Relaxed surfaces of RbNbO3 (P4mm)

Miller indices refer to the conventional cell with roughly a = 3.9 Å, c = 5.5 Å. A slab's termination, or an adsorbate's site, needn't be the most stable one. Unless it was free, the lattice is the bulk crystal's, which may come from another functional.

A (110) slab (12 Nb, 36 O and 12 Rb atoms), relaxed in r2SCAN:
60
Lattice="5.4264 0 0 0 11.0178 0 0 0 32.1792" pbc="T T F"
O 5.402 1.989 7.958
O 0.024 7.498 7.958
Rb 2.7 0.353 8.564
Rb 2.727 5.862 8.564
O 5.37 4.586 9.35
O 0.057 10.095 9.35
Nb 5.402 2.797 9.531
Nb 0.025 8.305 9.531
O 1.443 2.229 10.625
O 3.962 2.177 10.636
O 1.464 7.686 10.636
O 3.983 7.738 10.625
Rb 5.426 0.064 11.966
Nb 2.708 2.768 12.049
O 2.717 4.536 12.032
Rb 0.001 5.573 11.966
Nb 2.719 8.277 12.049
O 2.709 10.045 12.032
O 1.342 2.275 13.371
O 4.083 2.282 13.373
O 1.343 7.791 13.373
O 4.085 7.784 13.371
Rb 2.714 0.063 14.719
Nb 5.424 2.774 14.74
O 0 4.549 14.745
Rb 2.712 5.572 14.719
Nb 0.003 8.283 14.74
O 0 10.058 14.745
O 1.36 2.275 16.087
O 4.073 2.275 16.092
O 1.353 7.784 16.092
O 4.066 7.784 16.087
Nb 2.71 2.774 17.439
O 2.713 4.549 17.435
Nb 2.716 8.283 17.439
O 2.714 10.058 17.435
Rb 0.001 0.063 17.46
Rb 5.425 5.572 17.46
O 1.37 2.282 18.807
O 4.055 2.275 18.809
O 1.371 7.784 18.809
O 4.056 7.791 18.807
Nb 5.421 2.768 20.13
O 0.004 4.536 20.147
Nb 0.006 8.277 20.13
O 5.422 10.045 20.147
Rb 2.712 0.064 20.213
Rb 2.714 5.573 20.213
O 1.249 2.177 21.543
O 4.177 7.686 21.543
O 4.156 2.229 21.554
O 1.27 7.738 21.554
Nb 2.689 2.797 22.648
Nb 2.738 8.305 22.648
O 2.656 4.586 22.829
O 2.77 10.095 22.829
Rb 5.413 0.353 23.615
Rb 0.013 5.862 23.615
O 2.689 1.989 24.221
O 2.737 7.498 24.221

A (110) slab (6 Nb, 18 O and 6 Rb atoms), relaxed in r2SCAN with the first 10 atoms held:
30
Lattice="5.4264 0 0 0 5.5089 0 0 0 30.8226" pbc="T T F"
Rb 0 0.052 13.376
Nb 2.713 2.76 13.376
O 2.713 4.538 13.376
O 1.357 2.269 14.733
O 4.07 2.269 14.733
Rb 2.713 0.052 16.09
Nb 0 2.76 16.09
O 0 4.538 16.09
O 1.357 2.269 17.446
O 4.07 2.269 17.446
Rb 0 5.508 7.503
O 2.713 4.536 7.956
Nb 2.713 2.801 8.399
O 1.211 2.056 9.206
O 4.215 2.056 9.206
O 0 4.5 10.597
Rb 2.713 0.017 10.663
Nb 0 2.727 10.687
O 1.371 2.265 11.98
O 4.055 2.265 11.98
Rb 0 0.068 18.84
Nb 2.713 2.763 18.785
O 2.713 4.532 18.788
O 1.422 2.22 20.187
O 4.005 2.22 20.187
Nb 0 2.79 21.347
O 0 4.563 21.421
Rb 2.713 0.117 22.295
O 0.741 2.038 23.013
O 4.685 2.038 23.013

A (001) slab (6 Nb, 18 O and 6 Rb atoms), relaxed in r2SCAN with the first 14 atoms held:
30
Lattice="5.4264 0 0 0 5.4264 0 0 0 32.4267" pbc="T T F"
O 2.713 0 12.436
O 0 2.713 12.436
Rb 0 0 13.459
Rb 2.713 2.713 13.459
O 1.357 1.357 15.675
O 4.07 1.357 15.675
O 1.357 4.07 15.675
O 4.07 4.07 15.675
Nb 2.713 0 16.166
Nb 0 2.713 16.166
O 2.713 0 17.945
O 0 2.713 17.945
Rb 0 0 18.968
Rb 2.713 2.713 18.968
Rb 0 0 8.2
O 1.35 1.35 10.146
O 4.076 1.35 10.146
O 1.35 4.076 10.146
O 4.076 4.076 10.146
Nb 2.713 0 10.667
Nb 0 2.713 10.667
O 1.363 1.363 21.13
O 4.063 1.363 21.13
O 1.363 4.063 21.13
O 4.063 4.063 21.13
Nb 2.713 0 21.659
Nb 0 2.713 21.659
O 2.713 0 23.416
O 0 2.713 23.416
Rb 2.713 2.713 24.252

A (100) slab (8 Nb, 24 O and 8 Rb atoms), relaxed in r2SCAN:
40
Lattice="5.5089 0 0 0 7.6741 0 0 0 31.2482" pbc="T T F"
Rb 5.44 7.399 7.708
O 2.345 5.925 7.841
O 2.12 0.212 9.584
O 2.289 3.705 9.584
Nb 2.715 5.702 9.562
O 4.488 5.819 9.706
O 4.553 1.794 9.898
Nb 2.788 1.905 10.075
Rb 0.052 3.864 11.61
O 2.227 5.787 11.661
Rb 0.073 7.662 11.741
O 2.343 1.937 11.87
O 4.531 5.738 13.542
Nb 2.754 5.76 13.515
O 2.315 0.024 13.693
O 2.274 3.844 13.683
O 4.575 1.949 13.813
Nb 2.799 1.935 13.871
O 2.301 5.774 15.54
Rb 0.078 0.017 15.625
Rb 0.078 3.854 15.623
O 2.301 1.937 15.708
Nb 2.799 5.772 17.378
O 4.575 5.786 17.435
O 2.274 0.007 17.566
O 2.315 3.861 17.555
Nb 2.754 1.923 17.733
O 4.531 1.901 17.706
O 2.343 5.774 19.378
Rb 0.073 3.824 19.507
Rb 0.052 0.027 19.638
O 2.227 1.949 19.587
Nb 2.788 5.742 21.173
O 4.553 5.631 21.35
O 4.488 1.982 21.542
Nb 2.715 1.865 21.686
O 2.12 4.049 21.664
O 2.289 7.542 21.665
O 2.345 2.088 23.407
Rb 5.44 3.562 23.54

A (210) slab (14 Nb, 42 O and 14 Rb atoms), relaxed in r2SCAN with the first 24 atoms held:
70
Lattice="8.5799 0 0 0 11.0178 0 0 0 27.9118" pbc="T T F"
O 0.858 3.24 12.24
Rb 5.148 5.456 12.24
O 0.858 8.749 12.24
Rb 5.148 10.965 12.24
O 7.722 0.971 13.098
Nb 7.722 2.749 13.098
O 3.432 3.24 13.098
O 7.722 6.48 13.098
Nb 7.722 8.258 13.098
O 3.432 8.749 13.098
O 6.006 3.24 13.956
Rb 1.716 5.456 13.956
O 6.006 8.749 13.956
Rb 1.716 10.965 13.956
O 4.29 0.971 14.814
Nb 4.29 2.749 14.814
O 0 3.24 14.814
O 4.29 6.48 14.814
Nb 4.29 8.258 14.814
O 0 8.749 14.814
O 2.574 3.24 15.672
Rb 6.864 5.456 15.672
O 2.574 8.749 15.672
Rb 6.864 10.965 15.672
O 0.992 6.904 7.61
O 6.069 3.561 8.345
Rb 3.455 5.336 8.433
O 7.077 8.927 8.405
Rb 3.246 0.192 8.67
Nb 0.255 8.054 8.754
Rb 8.514 4.577 9.039
O 1.593 9.116 9.624
O 5.692 0.959 9.657
O 1.678 2.587 9.656
O 5.475 6.587 9.713
Nb 5.705 2.751 9.888
Nb 5.97 8.268 9.88
O 8.09 7.061 10.022
O 4.248 9.026 10.259
Rb 8.417 0.281 10.386
O 4.045 3.425 10.47
O 2.627 6.722 11.159
Nb 2.426 2.577 11.329
O 6.954 3.168 11.289
Nb 2.55 8.452 11.361
O 6.797 8.927 11.443
O 2.592 0.783 11.507
O 0.84 6.292 16.405
O 5.215 3.418 16.469
Nb 0.882 2.943 16.55
Nb 1.006 8.085 16.583
O 5.058 8.677 16.622
O 0.805 1.213 16.753
O 7.966 8.934 17.441
Rb 3.595 5.79 17.526
O 7.764 3.517 17.653
O 3.922 1.552 17.89
Nb 6.042 2.759 18.032
Nb 6.307 8.26 18.024
O 6.537 1.078 18.199
O 1.839 3.607 18.288
O 6.32 6.468 18.255
O 1.754 8.096 18.256
Rb 3.498 10.086 18.873
Nb 3.177 2.545 19.158
Rb 0.186 5.7 19.242
O 4.935 3.418 19.507
Rb 8.557 10.845 19.479
O 5.943 9.07 19.566
O 2.44 1.395 20.302
